Relaxed surfaces of Sc2Os3Al (P63/mmc)

Miller indices refer to the conventional cell with roughly a = 5.2 Å, c = 8.4 Å. A slab's termination, or an adsorbate's site, needn't be the most stable one. Unless it was free, the lattice is the bulk crystal's, which may come from another functional.

A (0001) slab (8 Al, 24 Os and 16 Sc atoms), relaxed in r2SCAN:
48
Lattice="5.2563 0 0 0 9.1042 0 0 0 31.4225" pbc="T T F"
Al 0 0.025 7.51
Sc 2.628 1.424 8.138
Sc 0 6.061 8.153
Os 0 1.675 9.491
Os 1.315 3.811 9.497
Os 3.942 3.811 9.497
Os 2.628 6.052 9.511
Os 1.361 8.258 9.512
Os 3.895 8.258 9.512
Sc 2.628 1.503 11.057
Sc 0 6.057 11.071
Al 0 0.042 11.51
Al 2.628 4.539 11.605
Sc 0 3.027 12.115
Sc 2.628 7.591 12.098
Os 1.36 0.766 13.636
Os 3.897 0.766 13.636
Os 2.628 2.979 13.647
Os 0 7.554 13.641
Os 1.28 5.347 13.652
Os 3.976 5.347 13.652
Sc 0 3.025 15.139
Sc 2.628 7.593 15.146
Al 0 0.011 15.712
Al 2.628 4.541 15.711
Sc 2.628 1.527 16.283
Sc 0 6.063 16.276
Os 0 1.573 17.776
Os 1.269 3.786 17.787
Os 3.988 3.786 17.787
Os 2.628 6.102 17.782
Os 1.348 8.309 17.771
Os 3.908 8.309 17.771
Sc 2.628 1.525 19.308
Sc 0 6.065 19.324
Al 0 0.013 19.818
Al 2.628 4.51 19.912
Sc 0 3.049 20.366
Sc 2.628 7.6 20.351
Os 1.313 0.741 21.925
Os 3.943 0.741 21.925
Os 2.628 2.877 21.932
Os 1.267 5.399 21.91
Os 3.99 5.399 21.91
Os 0 7.605 21.911
Sc 0 3.128 23.285
Sc 2.628 7.596 23.269
Al 2.628 4.527 23.913

A (0001) slab (4 Al, 12 Os and 8 Sc atoms), relaxed in r2SCAN with the first 10 atoms held:
24
Lattice="5.2563 0 0 -2.6282 4.5521 0 0 0 30.8726" pbc="T T F"
Sc 0 3.035 12.131
Os 1.353 0.781 13.646
Os 3.904 0.781 13.646
Os 2.628 2.99 13.646
Sc 0 3.035 15.161
Al 0 0 15.711
Sc 2.628 1.517 16.261
Os 0 1.562 17.777
Os -1.276 3.771 17.777
Os 1.276 3.771 17.777
Al 0 0 7.476
Sc 2.628 1.517 8.11
Os 0 1.573 9.518
Os -1.266 3.766 9.518
Os 1.266 3.766 9.518
Sc 2.628 1.517 11.074
Al 0 0 11.567
Sc 2.628 1.517 19.304
Al 0 0 19.836
Sc 0 3.035 20.343
Os 1.334 0.77 21.923
Os 3.922 0.77 21.923
Os 2.628 3.012 21.923
Sc 0 3.035 23.196

A (10-12) slab (8 Al, 24 Os and 16 Sc atoms), relaxed in r2SCAN:
48
Lattice="5.2563 0 0 0 12.2937 0 0 0 26.9307" pbc="T T F"
Sc 0 2.8 7.669
Os 1.359 0.25 8.089
Os 3.897 0.25 8.089
Sc 2.628 9.875 8.332
Os 0 5.709 8.635
Al 0 8.234 8.766
Al 2.628 2.193 8.958
Os 0 10.833 9.268
Sc 2.628 6.739 9.447
Os 1.344 4.145 9.894
Os 3.912 4.145 9.894
Sc 0 1.444 10.35
Sc 2.628 11.868 10.538
Os 1.344 9.114 10.874
Os 3.912 9.114 10.874
Sc 0 6.477 11.298
Os 2.628 2.391 11.583
Al 0 11.048 11.916
Al 2.628 4.984 11.959
Os 2.628 7.557 12.375
Sc 0 3.496 12.528
Os 1.319 0.743 12.933
Os 3.938 0.743 12.933
Sc 2.628 10.349 13.375
Sc 0 8.486 13.556
Os 1.31 5.798 13.997
Os 3.947 5.798 13.997
Sc 2.628 3.045 14.403
Os 0 11.278 14.556
Al 0 1.557 14.972
Al 2.628 7.787 15.015
Os 0 4.151 15.348
Sc 2.628 0.064 15.632
Os 1.284 9.721 16.057
Os 3.973 9.721 16.057
Sc 0 6.967 16.393
Sc 2.628 5.097 16.581
Os 1.284 2.396 17.037
Os 3.972 2.396 17.037
Sc 0 12.096 17.484
Os 2.628 8.002 17.663
Al 0 4.349 17.972
Al 2.628 10.601 18.165
Os 2.628 0.832 18.295
Sc 0 8.96 18.599
Os 1.269 6.291 18.842
Os 3.987 6.291 18.842
Sc 2.628 3.741 19.262

A (10-11) slab (12 Al, 36 Os and 24 Sc atoms), relaxed in r2SCAN:
72
Lattice="9.7917 0 0 -2.8217 10.1269 0 0 0 26.8607" pbc="T T F"
Al 3.556 0.988 7.578
Os 1.151 0.323 8.117
Sc 6.43 4.53 8.068
Sc 5.038 9.577 8.058
Os -0.223 5.386 8.173
Sc 1.656 3.171 8.503
Sc 0.247 8.266 8.498
Os 5.32 0.018 9.112
Os 4.57 2.732 9.107
Os 3.795 5.219 9.161
Os 3.128 7.618 9.165
Al 6.906 1.92 9.457
Al 5.537 6.998 9.46
Os 9.404 1.305 9.707
Os 8.726 3.746 9.708
Os 8.007 6.366 9.708
Os 7.325 8.814 9.712
Sc 2.561 0.713 10.375
Sc 1.142 5.771 10.402
Os 3.154 3.57 10.996
Os 1.727 8.7 11.003
Sc 4.651 9.468 11.05
Sc 6.043 4.426 11.053
Al 0.67 2.922 11.447
Al -0.729 7.971 11.451
Sc 5.092 1.418 11.872
Os 7.974 2.225 11.85
Sc 3.658 6.477 11.857
Os 6.57 7.285 11.852
Sc 0.215 0.063 12.465
Sc -1.203 5.118 12.47
Os 2.404 2.023 13.113
Os 1.678 4.565 13.138
Os 0.982 7.078 13.139
Os 0.284 9.648 13.114
Al 4.147 3.898 13.427
Al 2.739 8.934 13.433
Os 7.303 0.682 13.748
Os 6.602 3.184 13.746
Os 5.904 5.754 13.722
Os 5.208 8.267 13.723
Sc -0.299 2.642 14.396
Sc -1.702 7.714 14.39
Os 1.734 0.479 15.011
Sc 4.616 1.287 14.989
Os 0.315 5.547 15.008
Sc 3.228 6.355 15.004
Al 7.615 4.86 15.41
Al 6.216 9.91 15.414
Sc 2.235 3.364 15.811
Sc 0.843 8.406 15.807
Os 5.159 4.131 15.858
Os 3.732 9.261 15.864
Sc 7.146 1.992 16.486
Sc 5.744 7.061 16.459
Os -0.439 4.018 17.149
Os 0.304 1.4 17.154
Os -1.121 6.466 17.153
Os -1.84 9.085 17.153
Al 2.801 0.785 17.403
Al 1.349 5.834 17.401
Os 4.388 2.687 17.749
Os 3.758 5.213 17.696
Os 3.091 7.612 17.7
Os 2.316 10.099 17.754
Sc 6.639 4.566 18.362
Sc 5.23 9.66 18.358
Os 8.557 2.382 18.744
Os 7.108 7.446 18.687
Sc 1.848 3.254 18.803
Sc 0.456 8.302 18.793
Al 6.151 1.717 19.283

A (10-13) slab (10 Al, 30 Os and 20 Sc atoms), relaxed in r2SCAN with the first 18 atoms held:
60
Lattice="5.2563 0 0 2.6282 15.9607 0 0 0 26.4615" pbc="T T F"
Os 3.904 13.803 11.169
Os 6.609 13.803 11.169
Sc 2.628 0.555 11.299
Os 5.256 4.543 11.943
Al 2.628 8.171 12.162
Os 5.256 11.798 12.382
Sc 2.628 15.787 13.026
Os 1.353 2.539 13.156
Os 3.904 2.539 13.156
Sc 2.628 5.29 13.263
Al 5.256 14.204 13.34
Sc 5.256 7.157 13.418
Os 3.981 9.908 13.525
Os 6.532 9.908 13.525
Sc 2.628 12.621 13.655
Os 2.628 0.648 14.299
Al 5.256 4.276 14.519
Os 2.628 7.904 14.738
Al 2.628 15.867 7.523
Os 2.628 3.531 7.907
Sc 5.256 7.629 8.432
Al 2.628 5.959 8.574
Os 3.991 10.282 8.642
Os 6.522 10.282 8.642
Sc 2.628 12.924 8.608
Sc 5.256 15.16 8.726
Os 1.291 1.723 8.816
Os 3.966 1.723 8.816
Sc 5.256 4.321 8.938
Os 2.628 8.406 9.528
Al 5.256 12.136 9.757
Os 2.628 15.637 10.086
Sc 2.628 3.737 10.646
Os 1.274 6.415 10.793
Os 3.982 6.415 10.793
Sc 5.256 9.229 10.929
Al 5.256 2.106 11.007
Sc 2.628 11.063 11.06
Sc 5.256 11.866 15.371
Os 3.913 14.592 15.534
Os 6.599 14.592 15.534
Sc 5.256 1.401 15.588
Al 2.628 10.35 15.65
Sc 2.628 3.227 15.753
Os 1.356 6.038 15.887
Os 3.901 6.038 15.887
Sc 5.256 8.74 16.026
Os 2.628 12.793 16.751
Al 2.628 0.317 16.921
Os 5.256 4.054 17.161
Sc 2.628 8.162 17.737
Os 3.89 10.763 17.801
Os 6.623 10.763 17.801
Sc 5.256 13.259 17.913
Os 1.361 2.17 18.029
Os 3.896 2.17 18.029
Sc 2.628 15.551 18.019
Al 5.256 6.522 18.097
Sc 2.628 4.836 18.241
Os 5.256 8.984 18.735
